Relaxed structures from a DFT study of these cases:
- atomic B on the Co/Si-terminated CoSi(100) surface; 1.3 B atoms/nm²
- subsurface interstitial B under the Co/Si-terminated CoSi(100) surface; 1.3 B atoms/nm²
- inward diffusion of B at the Co/Si-terminated CoSi(100) surface; 1.3 B atoms/nm²
- outward diffusion of B at the Co/Si-terminated CoSi(100) surface; 1.3 B atoms/nm²
- the transition state for diffusion of B into the Co/Si-terminated CoSi(100) surface; 1.3 B atoms/nm²

They can include metastable forms, forms that only their symmetry keeps from distorting, and reference structures, such as a clean host or a free molecule. Many lattices were held, and may come from another functional. Learned potentials proposed many of the starting structures, and made any amorphous part.

A slab (1 B, 40 Co and 40 Si atoms), relaxed in rev-vdW-DF2 with the first 24 atoms held:
81
Lattice="8.833 0 0 0 8.833 0 0 0 23.3" pbc="T T F"
Co 3.776 1.568 5.5
Co 8.193 1.568 5.5
Co 3.776 5.985 5.5
Co 8.193 5.985 5.5
Si 2.903 3.722 5.555
Si 7.319 3.722 5.555
Si 2.903 8.139 5.555
Si 7.319 8.139 5.555
Si 1.514 1.514 6.374
Si 5.93 1.514 6.374
Co 0.64 3.776 6.428
Co 5.056 3.776 6.428
Si 1.514 5.93 6.374
Si 5.93 5.93 6.374
Co 0.64 8.193 6.428
Co 5.056 8.193 6.428
Co 2.848 2.848 7.708
Co 7.265 2.848 7.708
Co 2.848 7.265 7.708
Co 7.265 7.265 7.708
Si 3.722 0.695 7.763
Si 8.139 0.695 7.763
Si 3.722 5.111 7.763
Si 8.139 5.111 7.763
Co 1.575 0.634 8.636
Co 5.992 0.632 8.632
Si 0.688 2.89 8.567
Si 5.103 2.889 8.564
Co 1.575 5.046 8.632
Co 5.992 5.047 8.63
Si 0.688 7.311 8.566
Si 5.105 7.31 8.566
Co 3.775 1.553 9.929
Co 8.197 1.555 9.925
Co 3.778 5.968 9.918
Co 8.192 5.972 9.917
Si 2.898 3.699 9.973
Si 7.323 3.709 9.969
Si 2.907 8.13 9.965
Si 7.322 8.131 9.973
Si 1.511 1.5 10.808
Si 5.934 1.502 10.789
Co 0.642 3.755 10.832
Co 5.062 3.751 10.822
Si 1.504 5.918 10.779
Si 5.933 5.923 10.779
Co 0.643 8.187 10.834
Co 5.057 8.179 10.835
Co 2.836 2.831 12.142
Co 7.262 2.847 12.118
Co 2.851 7.234 12.093
Co 7.265 7.267 12.118
Si 3.727 0.68 12.216
Si 8.149 0.683 12.211
Si 3.716 5.057 12.161
Si 8.146 5.098 12.193
Co 5.988 0.654 13.019
Si 0.695 2.901 13.024
Si 5.118 2.901 12.994
Co 1.559 5.065 13.002
Co 5.996 5.074 13.002
Si 0.673 7.329 12.994
Si 5.139 7.311 12.998
Co 1.579 0.676 13.083
Co 8.121 1.589 14.322
Co 3.777 5.877 14.27
Co 8.148 6.026 14.316
Si 2.882 7.854 14.31
Co 3.726 1.598 14.37
Si 7.278 3.762 14.51
Si 2.842 3.739 14.593
Si 7.304 8.184 14.595
Co 5.091 3.789 15.095
Co 0.607 3.87 15.126
Co 5.012 8.234 15.104
Si 5.904 1.607 15.178
Si 1.474 5.962 15.216
Si 5.903 6.015 15.17
Co 0.782 8.197 15.158
B 2.584 0.457 15.538
Si 1.226 1.791 15.475

A slab (1 B, 40 Co and 40 Si atoms), relaxed in rev-vdW-DF2 with the first 24 atoms held:
81
Lattice="8.833 0 0 0 8.833 0 0 0 23.3" pbc="T T F"
Co 3.776 1.568 5.5
Co 8.193 1.568 5.5
Co 3.776 5.985 5.5
Co 8.193 5.985 5.5
Si 2.903 3.722 5.555
Si 7.319 3.722 5.555
Si 2.903 8.139 5.555
Si 7.319 8.139 5.555
Si 1.514 1.514 6.374
Si 5.93 1.514 6.374
Co 0.64 3.776 6.428
Co 5.056 3.776 6.428
Si 1.514 5.93 6.374
Si 5.93 5.93 6.374
Co 0.64 8.193 6.428
Co 5.056 8.193 6.428
Co 2.848 2.848 7.708
Co 7.265 2.848 7.708
Co 2.848 7.265 7.708
Co 7.265 7.265 7.708
Si 3.722 0.695 7.763
Si 8.139 0.695 7.763
Si 3.722 5.111 7.763
Si 8.139 5.111 7.763
Co 1.574 0.635 8.631
Co 5.992 0.634 8.635
Si 0.686 2.892 8.566
Si 5.105 2.89 8.569
Co 1.577 5.045 8.631
Co 5.993 5.046 8.633
Si 0.689 7.311 8.563
Si 5.104 7.311 8.565
Co 3.781 1.549 9.924
Co 8.19 1.556 9.929
Co 3.776 5.967 9.917
Co 8.193 5.978 9.913
Si 2.904 3.701 9.974
Si 7.317 3.705 9.974
Si 2.902 8.124 9.969
Si 7.32 8.136 9.972
Si 1.512 1.503 10.785
Si 5.93 1.498 10.811
Co 5.057 3.744 10.84
Co 0.645 3.754 10.833
Si 1.519 5.919 10.779
Si 5.925 5.921 10.774
Co 0.641 8.184 10.824
Co 5.056 8.177 10.833
Co 2.845 2.822 12.125
Co 7.278 2.849 12.133
Si 8.155 5.132 12.144
Co 2.846 7.246 12.117
Co 7.252 7.271 12.109
Si 3.72 0.66 12.193
Si 8.13 0.677 12.23
Si 3.714 5.066 12.184
Co 1.557 0.657 13.015
Si 0.701 2.876 13.009
Si 5.136 2.851 13.039
Co 1.577 5.044 13.01
Co 5.968 5.063 12.973
Si 0.704 7.326 12.976
Si 5.103 7.278 12.988
Co 5.984 0.613 13.062
Co 3.714 1.535 14.307
Si 7.412 3.937 14.322
Co 3.728 5.918 14.315
Co 8.181 6.044 14.281
Co 8.117 1.631 14.429
Si 2.858 8.097 14.509
Si 2.929 3.71 14.56
Si 7.266 8.142 14.599
Co 0.689 3.77 15.136
Co 5.016 8.02 15.14
Co 0.665 8.21 15.093
Si 1.501 1.57 15.184
Co 5.234 3.722 15.184
Si 5.906 5.943 15.192
Si 1.485 5.998 15.165
Si 5.644 1.257 15.421
B 6.92 2.654 15.676

A slab (1 B, 40 Co and 40 Si atoms), relaxed in rev-vdW-DF2 with the first 24 atoms held:
81
Lattice="8.833 0 0 0 8.833 0 0 0 23.3" pbc="T T F"
Co 3.776 1.568 5.5
Co 8.193 1.568 5.5
Co 3.776 5.985 5.5
Co 8.193 5.985 5.5
Si 2.903 3.722 5.555
Si 7.319 3.722 5.555
Si 2.903 8.139 5.555
Si 7.319 8.139 5.555
Si 1.514 1.514 6.374
Si 5.93 1.514 6.374
Co 0.64 3.776 6.428
Co 5.056 3.776 6.428
Si 1.514 5.93 6.374
Si 5.93 5.93 6.374
Co 0.64 8.193 6.428
Co 5.056 8.193 6.428
Co 2.848 2.848 7.708
Co 7.265 2.848 7.708
Co 2.848 7.265 7.708
Co 7.265 7.265 7.708
Si 3.722 0.695 7.763
Si 8.139 0.695 7.763
Si 3.722 5.111 7.763
Si 8.139 5.111 7.763
Co 1.575 0.633 8.633
Co 5.993 0.63 8.635
Si 0.687 2.891 8.567
Si 5.106 2.891 8.564
Co 1.575 5.05 8.63
Co 5.993 5.048 8.63
Si 0.688 7.311 8.566
Si 5.105 7.31 8.566
Co 3.779 1.556 9.919
Co 8.193 1.551 9.927
Co 3.778 5.972 9.92
Co 8.198 5.967 9.918
Si 2.902 3.71 9.964
Si 7.319 3.704 9.973
Si 2.904 8.128 9.974
Si 7.323 8.125 9.973
Si 1.51 1.501 10.793
Si 5.93 1.5 10.793
Co 0.639 3.76 10.833
Co 5.059 3.757 10.827
Si 1.515 5.922 10.784
Si 5.931 5.917 10.781
Co 0.646 8.181 10.836
Co 5.058 8.181 10.837
Co 2.83 2.847 12.103
Co 7.257 2.829 12.128
Co 7.263 7.245 12.111
Co 2.842 7.257 12.125
Si 3.721 0.679 12.19
Si 8.135 0.662 12.208
Si 3.721 5.087 12.185
Si 8.139 5.083 12.191
Co 1.598 0.638 13.047
Co 5.975 0.634 13.044
Si 0.698 2.888 13.011
Si 5.119 2.892 12.996
Co 5.99 5.05 13.001
Co 1.568 5.068 13.007
Si 0.686 7.306 12.996
Si 5.114 7.29 12.985
Co 8.14 1.559 14.319
Co 3.678 1.659 14.315
Co 3.748 5.971 14.302
Co 8.138 5.975 14.309
Si 7.304 3.742 14.544
Si 2.869 3.788 14.535
Si 7.301 8.134 14.538
Si 2.86 8.092 14.609
Co 0.673 3.784 15.122
Co 5.087 3.753 15.127
Co 5.084 8.114 15.147
Co 0.664 8.186 15.109
Si 1.45 1.572 15.207
Si 5.934 1.58 15.231
Si 5.906 5.927 15.197
Si 1.456 5.988 15.179
B 4.113 0.688 15.857

A slab (1 B, 40 Co and 40 Si atoms), relaxed in rev-vdW-DF2 with the first 24 atoms held:
81
Lattice="8.833 0 0 0 8.833 0 0 0 23.3" pbc="T T F"
Co 3.776 1.568 5.5
Co 8.193 1.568 5.5
Co 3.776 5.985 5.5
Co 8.193 5.985 5.5
Si 2.903 3.722 5.555
Si 7.319 3.722 5.555
Si 2.903 8.139 5.555
Si 7.319 8.139 5.555
Si 1.514 1.514 6.374
Si 5.93 1.514 6.374
Co 0.64 3.776 6.428
Co 5.056 3.776 6.428
Si 1.514 5.93 6.374
Si 5.93 5.93 6.374
Co 0.64 8.193 6.428
Co 5.056 8.193 6.428
Co 2.848 2.848 7.708
Co 7.265 2.848 7.708
Co 2.848 7.265 7.708
Co 7.265 7.265 7.708
Si 3.722 0.695 7.763
Si 8.139 0.695 7.763
Si 3.722 5.111 7.763
Si 8.139 5.111 7.763
Co 1.576 0.629 8.63
Co 5.992 0.631 8.632
Si 0.688 2.894 8.566
Si 5.105 2.894 8.564
Co 1.575 5.049 8.634
Co 5.994 5.05 8.632
Si 0.687 7.307 8.567
Si 5.105 7.307 8.565
Co 3.775 1.555 9.918
Co 8.193 1.554 9.916
Co 3.78 5.97 9.924
Co 8.197 5.971 9.928
Si 2.905 3.713 9.968
Si 7.324 3.714 9.974
Si 2.901 8.119 9.972
Si 7.32 8.124 9.975
Si 1.507 1.504 10.778
Si 5.931 1.508 10.781
Co 0.642 3.764 10.837
Co 5.059 3.768 10.823
Si 1.515 5.911 10.802
Si 5.934 5.921 10.792
Co 0.638 8.174 10.831
Co 5.063 8.172 10.828
Co 2.842 2.832 12.116
Co 7.255 2.846 12.115
Co 2.84 7.252 12.125
Co 7.263 7.255 12.132
Si 3.721 0.66 12.166
Si 8.141 0.686 12.197
Si 3.739 5.084 12.217
Si 8.149 5.087 12.218
Co 1.562 0.644 12.992
Co 5.995 0.67 13.015
Si 0.697 2.902 13.003
Si 5.103 2.907 12.973
Co 5.986 5.061 13.036
Si 0.69 7.311 13
Si 5.122 7.328 13.008
Co 1.616 5.053 13.056
B 2.811 3.472 14.104
Co 3.693 1.586 14.245
Co 8.141 1.612 14.319
Co 3.728 6.022 14.317
Co 8.149 5.98 14.335
Si 2.893 8.178 14.529
Si 7.313 8.168 14.524
Si 7.293 3.767 14.639
Co 4.907 3.819 15.047
Co 0.843 3.774 15.114
Co 0.666 8.237 15.11
Co 5.103 8.24 15.112
Si 1.494 1.58 15.159
Si 5.84 1.648 15.153
Si 5.888 6.002 15.19
Si 1.468 6.088 15.195
Si 2.923 4.281 16.029

A slab (1 B, 40 Co and 40 Si atoms), relaxed in rev-vdW-DF2 with the first 24 atoms held:
81
Lattice="8.833 0 0 0 8.833 0 0 0 23.3" pbc="T T F"
Co 3.776 1.568 5.5
Co 8.193 1.568 5.5
Co 3.776 5.985 5.5
Co 8.193 5.985 5.5
Si 2.903 3.722 5.555
Si 7.319 3.722 5.555
Si 2.903 8.139 5.555
Si 7.319 8.139 5.555
Si 1.514 1.514 6.374
Si 5.93 1.514 6.374
Co 0.64 3.776 6.428
Co 5.056 3.776 6.428
Si 1.514 5.93 6.374
Si 5.93 5.93 6.374
Co 0.64 8.193 6.428
Co 5.056 8.193 6.428
Co 2.848 2.848 7.708
Co 7.265 2.848 7.708
Co 2.848 7.265 7.708
Co 7.265 7.265 7.708
Si 3.722 0.695 7.763
Si 8.139 0.695 7.763
Si 3.722 5.111 7.763
Si 8.139 5.111 7.763
Co 1.579 0.632 8.633
Co 5.986 0.639 8.635
Si 0.688 2.889 8.565
Si 5.105 2.891 8.57
Co 1.58 5.044 8.636
Co 5.987 5.044 8.63
Si 0.697 7.314 8.562
Si 5.1 7.313 8.57
Co 3.791 1.552 9.931
Co 8.2 1.553 9.931
Co 3.767 5.969 9.927
Co 8.21 5.967 9.89
Si 7.335 8.143 9.93
Si 2.91 3.706 9.976
Si 7.321 3.705 9.974
Si 2.9 8.123 9.994
Si 1.522 1.496 10.791
Si 5.943 1.488 10.816
Co 0.65 3.755 10.82
Co 5.066 3.762 10.849
Si 1.507 5.923 10.797
Si 5.907 5.917 10.77
Co 0.65 8.183 10.835
Co 5.045 8.181 10.853
Co 7.27 7.239 11.978
Co 2.854 2.836 12.122
Co 7.271 2.837 12.136
Si 3.736 0.648 12.214
Si 3.723 5.093 12.201
Si 8.138 5.112 12.161
Co 2.803 7.239 12.157
Si 8.144 0.644 12.252
Co 1.574 0.621 13.019
Si 0.717 2.881 12.966
Si 5.123 2.881 12.998
Co 6.036 5.061 13.049
Co 6.03 0.64 13.075
Co 1.507 5.09 13.05
Si 0.579 7.28 13.052
Si 5.22 7.29 13.058
Co 3.732 1.555 14.311
Co 8.211 1.649 14.344
Co 3.698 5.979 14.295
Co 7.365 6.888 14.348
B 8.599 5.422 14.379
Si 2.856 3.715 14.518
Si 2.903 8.164 14.554
Si 7.238 3.694 14.652
Co 5.031 3.747 15.125
Co 0.652 3.824 15.087
Co 0.654 8.215 15.108
Si 1.531 1.58 15.18
Co 5.138 8.128 15.154
Si 5.787 1.62 15.259
Si 1.599 6.052 15.311
Si 5.657 5.87 15.385
Si 7.334 8.734 15.523

A slab (1 B, 40 Co and 40 Si atoms), relaxed in rev-vdW-DF2 with the first 24 atoms held:
81
Lattice="8.833 0 0 0 8.833 0 0 0 23.3" pbc="T T F"
Co 3.776 1.568 5.5
Co 8.193 1.568 5.5
Co 3.776 5.985 5.5
Co 8.193 5.985 5.5
Si 2.903 3.722 5.555
Si 7.319 3.722 5.555
Si 2.903 8.139 5.555
Si 7.319 8.139 5.555
Si 1.514 1.514 6.374
Si 5.93 1.514 6.374
Co 0.64 3.776 6.428
Co 5.056 3.776 6.428
Si 1.514 5.93 6.374
Si 5.93 5.93 6.374
Co 0.64 8.193 6.428
Co 5.056 8.193 6.428
Co 2.848 2.848 7.708
Co 7.265 2.848 7.708
Co 2.848 7.265 7.708
Co 7.265 7.265 7.708
Si 3.722 0.695 7.763
Si 8.139 0.695 7.763
Si 3.722 5.111 7.763
Si 8.139 5.111 7.763
Si 5.083 2.915 8.538
Co 1.552 0.649 8.65
Co 5.97 0.667 8.625
Si 0.666 2.875 8.588
Co 1.576 5.044 8.643
Si 0.729 7.292 8.564
Si 5.099 7.323 8.561
Co 5.999 5.049 8.651
Si 7.42 7.979 9.784
Co 3.733 1.567 9.924
Co 8.231 5.924 9.949
Co 3.802 6.005 9.933
Si 2.893 3.735 9.987
Si 7.343 3.71 9.991
Si 2.908 8.145 9.99
Co 8.087 1.456 10.073
Si 5.782 1.753 10.742
Si 1.517 1.527 10.815
Co 5.036 3.839 10.847
Si 1.547 5.933 10.817
Si 5.96 5.93 10.817
Co 0.656 3.752 10.852
Co 0.677 8.18 10.856
Co 5.129 8.218 10.855
B 6.905 0.244 11.32
Co 2.892 7.296 12.147
Co 7.285 7.307 12.145
Si 3.752 0.706 12.219
Co 2.864 2.874 12.155
Co 7.307 2.897 12.199
Si 3.749 5.137 12.243
Si 8.179 5.11 12.243
Si 8.385 0.787 12.484
Co 6.03 0.698 13.039
Si 0.758 7.344 13.046
Co 1.672 0.702 13.095
Si 0.749 2.973 13.086
Si 5.146 2.964 13.057
Co 1.608 5.12 13.054
Co 6.023 5.125 13.059
Si 5.128 7.34 13.068
Co 3.785 1.624 14.345
Co 8.184 6.057 14.345
Co 3.761 6.025 14.367
Co 8.185 1.655 14.488
Si 2.942 3.79 14.584
Si 7.354 3.824 14.611
Si 2.936 8.196 14.61
Si 7.336 8.22 14.705
Co 0.723 8.267 15.15
Co 5.142 3.841 15.172
Co 0.734 3.862 15.178
Si 1.509 6.07 15.229
Si 5.924 6.058 15.234
Co 5.128 8.262 15.157
Si 5.918 1.636 15.262
Si 1.543 1.655 15.275

A slab (1 B, 40 Co and 40 Si atoms), relaxed in rev-vdW-DF2 with the first 24 atoms held:
81
Lattice="8.833 0 0 0 8.833 0 0 0 23.3" pbc="T T F"
Co 3.776 1.568 5.5
Co 8.193 1.568 5.5
Co 3.776 5.985 5.5
Co 8.193 5.985 5.5
Si 2.903 3.722 5.555
Si 7.319 3.722 5.555
Si 2.903 8.139 5.555
Si 7.319 8.139 5.555
Si 1.514 1.514 6.374
Si 5.93 1.514 6.374
Co 0.64 3.776 6.428
Co 5.056 3.776 6.428
Si 1.514 5.93 6.374
Si 5.93 5.93 6.374
Co 0.64 8.193 6.428
Co 5.056 8.193 6.428
Co 2.848 2.848 7.708
Co 7.265 2.848 7.708
Co 2.848 7.265 7.708
Co 7.265 7.265 7.708
Si 3.722 0.695 7.763
Si 8.139 0.695 7.763
Si 3.722 5.111 7.763
Si 8.139 5.111 7.763
Co 1.574 0.641 8.644
Co 5.977 0.634 8.615
Si 0.691 2.895 8.575
Si 5.105 2.894 8.561
Co 5.995 5.042 8.634
Co 1.581 5.052 8.642
Si 0.694 7.322 8.573
Si 5.098 7.305 8.558
Co 8.163 1.525 9.924
Co 3.782 1.561 9.919
Co 3.783 5.975 9.926
Co 8.216 5.971 9.916
Si 7.31 8.104 9.92
Si 2.914 3.713 9.978
Si 7.335 3.702 9.985
Si 2.894 8.138 9.982
Si 1.483 1.523 10.824
Si 5.938 1.517 10.769
Co 5.091 3.745 10.848
Co 0.651 3.773 10.838
Si 1.517 5.945 10.797
Si 5.94 5.905 10.785
Co 5.049 8.167 10.826
Co 0.608 8.24 10.871
B 7.735 0.509 11.693
Co 7.253 7.263 12.041
Co 2.9 2.84 12.117
Co 2.845 7.271 12.124
Si 3.761 0.675 12.185
Co 7.376 2.776 12.172
Si 3.762 5.101 12.192
Si 8.183 5.112 12.226
Co 6.086 0.582 12.937
Si 5.21 2.848 13.018
Si 0.786 2.958 13.021
Co 6.041 5.043 13.022
Co 1.616 5.123 13.026
Si 5.163 7.283 13.02
Si 0.653 7.388 12.987
Co 1.637 0.707 13.066
Si 8.221 1.035 13.683
Co 3.779 1.563 14.311
Co 3.728 5.98 14.32
Co 8.176 6.036 14.363
Si 2.996 3.73 14.494
Si 2.86 8.165 14.522
Si 7.427 3.803 14.565
Co 0.789 3.868 15.123
Si 1.496 6.111 15.145
Co 5.04 8.106 15.122
Co 0.574 8.361 15.065
Co 5.199 3.676 15.151
Si 5.886 5.928 15.189
Si 5.827 1.395 15.282
Si 1.521 1.673 15.286
Si 7.24 8.058 15.335
Co 8.004 1.873 15.682

A slab (1 B, 40 Co and 40 Si atoms), relaxed in rev-vdW-DF2 with the first 24 atoms held:
81
Lattice="8.833 0 0 0 8.833 0 0 0 23.3" pbc="T T F"
Co 3.776 1.568 5.5
Co 8.193 1.568 5.5
Co 3.776 5.985 5.5
Co 8.193 5.985 5.5
Si 2.903 3.722 5.555
Si 7.319 3.722 5.555
Si 2.903 8.139 5.555
Si 7.319 8.139 5.555
Si 1.514 1.514 6.374
Si 5.93 1.514 6.374
Co 0.64 3.776 6.428
Co 5.056 3.776 6.428
Si 1.514 5.93 6.374
Si 5.93 5.93 6.374
Co 0.64 8.193 6.428
Co 5.056 8.193 6.428
Co 2.848 2.848 7.708
Co 7.265 2.848 7.708
Co 2.848 7.265 7.708
Co 7.265 7.265 7.708
Si 3.722 0.695 7.763
Si 8.139 0.695 7.763
Si 3.722 5.111 7.763
Si 8.139 5.111 7.763
Co 1.575 0.629 8.63
Co 5.994 0.63 8.632
Si 0.687 2.896 8.564
Si 5.105 2.893 8.565
Co 5.992 5.05 8.633
Co 1.575 5.051 8.633
Si 0.687 7.307 8.566
Si 5.104 7.307 8.566
Co 3.778 1.551 9.916
Co 8.191 1.556 9.916
Co 3.778 5.969 9.927
Co 8.195 5.971 9.927
Si 2.907 3.712 9.967
Si 7.32 3.713 9.973
Si 2.902 8.121 9.976
Si 7.319 8.121 9.976
Si 1.511 1.505 10.773
Si 5.929 1.507 10.782
Co 0.642 3.767 10.829
Co 5.058 3.763 10.831
Si 1.512 5.92 10.794
Si 5.932 5.921 10.793
Co 0.646 8.174 10.837
Co 5.06 8.17 10.829
Co 2.83 2.837 12.101
Co 7.252 2.849 12.124
Co 2.833 7.247 12.135
Co 7.269 7.251 12.133
Si 3.731 0.667 12.176
Si 8.132 0.671 12.165
Si 3.72 5.083 12.208
Si 8.145 5.094 12.214
Co 5.996 0.646 13.006
Co 1.582 0.66 13.012
Si 0.683 2.899 12.987
Si 5.101 2.893 12.998
Co 1.573 5.04 13.038
Co 5.984 5.074 13.026
Si 0.703 7.325 13.031
Si 5.106 7.311 13.001
Co 3.692 1.567 14.269
Co 8.12 1.579 14.286
Co 3.715 5.988 14.334
Co 8.204 5.99 14.353
Si 7.301 3.755 14.544
Si 7.327 8.147 14.533
Si 2.866 3.711 14.591
Si 2.889 8.158 14.578
B 1.559 1.682 14.715
Co 5.083 3.784 15.101
Co 5.106 8.203 15.101
Si 5.866 1.589 15.154
Co 0.683 3.584 15.187
Si 1.493 5.961 15.213
Si 5.893 6.004 15.181
Co 0.707 8.466 15.166
Si 0.332 1.611 16.371

A slab (1 B, 40 Co and 40 Si atoms), relaxed in rev-vdW-DF2 with the first 24 atoms held:
81
Lattice="8.833 0 0 0 8.833 0 0 0 23.3" pbc="T T F"
Co 3.776 1.568 5.5
Co 8.193 1.568 5.5
Co 3.776 5.985 5.5
Co 8.193 5.985 5.5
Si 2.903 3.722 5.555
Si 7.319 3.722 5.555
Si 2.903 8.139 5.555
Si 7.319 8.139 5.555
Si 1.514 1.514 6.374
Si 5.93 1.514 6.374
Co 0.64 3.776 6.428
Co 5.056 3.776 6.428
Si 1.514 5.93 6.374
Si 5.93 5.93 6.374
Co 0.64 8.193 6.428
Co 5.056 8.193 6.428
Co 2.848 2.848 7.708
Co 7.265 2.848 7.708
Co 2.848 7.265 7.708
Co 7.265 7.265 7.708
Si 3.722 0.695 7.763
Si 8.139 0.695 7.763
Si 3.722 5.111 7.763
Si 8.139 5.111 7.763
Co 1.579 0.633 8.63
Co 5.99 0.633 8.633
Si 0.689 2.893 8.566
Si 5.104 2.893 8.568
Co 1.576 5.046 8.632
Co 5.991 5.047 8.632
Si 0.69 7.309 8.563
Si 5.103 7.309 8.567
Co 3.779 1.556 9.925
Co 8.195 1.558 9.917
Co 3.777 5.967 9.921
Co 8.192 5.968 9.919
Si 2.904 3.709 9.979
Si 7.318 3.71 9.974
Si 2.908 8.125 9.976
Si 7.321 8.127 9.961
Si 1.523 1.508 10.784
Si 5.924 1.497 10.795
Co 0.643 3.76 10.836
Co 5.054 3.76 10.84
Si 1.515 5.921 10.783
Si 5.924 5.92 10.789
Co 0.652 8.181 10.815
Co 5.056 8.173 10.839
Co 2.843 2.836 12.136
Co 7.247 2.838 12.121
Co 2.841 7.249 12.124
Co 7.279 7.273 12.103
Si 3.729 0.659 12.211
Si 8.159 0.689 12.162
Si 3.722 5.096 12.207
Si 8.132 5.09 12.191
Co 1.581 0.634 13.023
Co 6.016 0.624 13.035
Si 0.7 2.9 13.009
Si 5.106 2.886 13.01
Co 1.563 5.082 13.024
Co 5.983 5.061 13.015
Si 0.684 7.315 12.975
Si 5.143 7.304 13.029
B 7.501 8.238 13.953
Co 3.72 1.555 14.327
Co 8.146 1.565 14.265
Co 3.717 6.011 14.327
Co 8.094 6.032 14.303
Si 2.889 3.736 14.531
Si 7.303 3.738 14.534
Si 2.859 8.168 14.638
Co 0.671 3.801 15.115
Co 5.082 3.765 15.129
Co 0.483 8.233 15.062
Co 5.178 8.208 15.13
Si 1.446 1.563 15.191
Si 5.907 1.583 15.172
Si 5.868 5.947 15.191
Si 1.427 6.043 15.164
Si 7.277 7.934 16.021

A slab (1 B, 40 Co and 40 Si atoms), relaxed in rev-vdW-DF2 with the first 24 atoms held:
81
Lattice="8.833 0 0 0 8.833 0 0 0 23.3" pbc="T T F"
Co 3.776 1.568 5.5
Co 8.193 1.568 5.5
Co 3.776 5.985 5.5
Co 8.193 5.985 5.5
Si 2.903 3.722 5.555
Si 7.319 3.722 5.555
Si 2.903 8.139 5.555
Si 7.319 8.139 5.555
Si 1.514 1.514 6.374
Si 5.93 1.514 6.374
Co 0.64 3.776 6.428
Co 5.056 3.776 6.428
Si 1.514 5.93 6.374
Si 5.93 5.93 6.374
Co 0.64 8.193 6.428
Co 5.056 8.193 6.428
Co 2.848 2.848 7.708
Co 7.265 2.848 7.708
Co 2.848 7.265 7.708
Co 7.265 7.265 7.708
Si 3.722 0.695 7.763
Si 8.139 0.695 7.763
Si 3.722 5.111 7.763
Si 8.139 5.111 7.763
Co 1.576 0.631 8.631
Co 5.991 0.632 8.633
Si 0.689 2.894 8.564
Si 5.103 2.893 8.565
Co 1.576 5.047 8.632
Co 5.991 5.048 8.635
Si 0.688 7.307 8.562
Si 5.103 7.307 8.566
Co 3.774 1.554 9.921
Co 8.19 1.56 9.918
Co 3.776 5.967 9.928
Co 8.2 5.97 9.927
Si 2.902 3.706 9.976
Si 7.321 3.714 9.973
Si 2.908 8.124 9.971
Si 7.316 8.12 9.964
Si 1.511 1.506 10.781
Si 5.924 1.511 10.783
Co 0.649 3.76 10.839
Co 5.049 3.758 10.836
Si 1.526 5.914 10.784
Si 5.93 5.914 10.792
Co 0.647 8.181 10.821
Co 5.058 8.171 10.832
Si 8.122 0.681 12.147
Co 2.825 2.818 12.133
Co 7.267 2.853 12.119
Co 7.271 7.246 12.117
Co 2.853 7.262 12.137
Si 3.72 0.676 12.192
Si 3.726 5.081 12.208
Si 8.142 5.076 12.208
Si 0.702 7.264 12.938
Co 5.988 0.65 12.994
Si 0.704 2.887 13.018
Si 5.123 2.891 13.004
Co 1.578 5.064 13.038
Co 5.995 5.06 13.023
Si 5.12 7.297 12.997
Co 1.529 0.588 13.072
Co 8.198 1.511 14.293
Co 3.755 1.566 14.311
Co 3.755 5.969 14.331
Co 8.236 6.01 14.331
Si 7.326 3.727 14.539
Si 7.265 8.123 14.45
Si 2.998 8.171 14.465
Si 2.906 3.714 14.562
B 0.434 8.637 14.742
Co 0.68 3.707 15.138
Co 5.125 3.772 15.121
Co 5.154 8.186 15.135
Si 5.924 1.57 15.179
Si 5.928 5.979 15.203
Si 1.556 5.835 15.274
Si 1.551 1.55 15.358
Co 1.561 8.004 16.079

A slab (1 B, 40 Co and 40 Si atoms), relaxed in rev-vdW-DF2 with the first 24 atoms held:
81
Lattice="8.833 0 0 0 8.833 0 0 0 23.3" pbc="T T F"
Co 3.776 1.568 5.5
Co 8.193 1.568 5.5
Co 3.776 5.985 5.5
Co 8.193 5.985 5.5
Si 2.903 3.722 5.555
Si 7.319 3.722 5.555
Si 2.903 8.139 5.555
Si 7.319 8.139 5.555
Si 1.514 1.514 6.374
Si 5.93 1.514 6.374
Co 0.64 3.776 6.428
Co 5.056 3.776 6.428
Si 1.514 5.93 6.374
Si 5.93 5.93 6.374
Co 0.64 8.193 6.428
Co 5.056 8.193 6.428
Co 2.848 2.848 7.708
Co 7.265 2.848 7.708
Co 2.848 7.265 7.708
Co 7.265 7.265 7.708
Si 3.722 0.695 7.763
Si 8.139 0.695 7.763
Si 3.722 5.111 7.763
Si 8.139 5.111 7.763
Co 1.577 0.629 8.635
Co 5.991 0.632 8.633
Si 0.689 2.892 8.564
Si 5.103 2.892 8.567
Co 1.577 5.047 8.63
Co 5.992 5.05 8.63
Si 0.688 7.309 8.566
Si 5.105 7.31 8.566
Co 3.777 1.55 9.927
Co 8.196 1.556 9.919
Co 3.781 5.967 9.919
Co 8.195 5.972 9.921
Si 2.903 3.704 9.974
Si 7.319 3.71 9.965
Si 2.908 8.125 9.973
Si 7.321 8.128 9.975
Si 1.513 1.5 10.795
Si 5.927 1.501 10.792
Co 0.643 3.757 10.827
Co 5.057 3.761 10.833
Si 1.515 5.917 10.781
Si 5.933 5.924 10.785
Co 0.643 8.181 10.837
Co 5.063 8.181 10.835
Co 2.839 2.829 12.13
Co 7.244 2.844 12.103
Co 2.85 7.245 12.11
Co 7.261 7.258 12.126
Si 3.719 0.663 12.209
Si 8.139 0.677 12.192
Si 3.722 5.083 12.192
Si 8.138 5.086 12.186
Co 1.558 0.634 13.047
Co 6.014 0.637 13.047
Si 0.701 2.891 12.997
Si 5.113 2.889 13.011
Co 1.573 5.048 13.001
Co 5.986 5.068 13.006
Si 0.698 7.29 12.985
Si 5.105 7.306 12.996
Co 3.725 1.56 14.321
Co 8.095 1.66 14.312
Co 3.721 5.974 14.31
Co 8.163 5.971 14.304
Si 2.886 3.74 14.549
Si 7.282 3.787 14.532
Si 2.884 8.131 14.527
Si 7.274 8.093 14.619
Co 0.666 3.753 15.125
Co 5.089 3.785 15.121
Co 0.668 8.112 15.149
Co 5.08 8.187 15.11
Si 1.514 1.581 15.234
Si 5.87 1.573 15.208
Si 1.492 5.925 15.198
Si 5.873 5.988 15.18
B 8.521 0.683 15.855
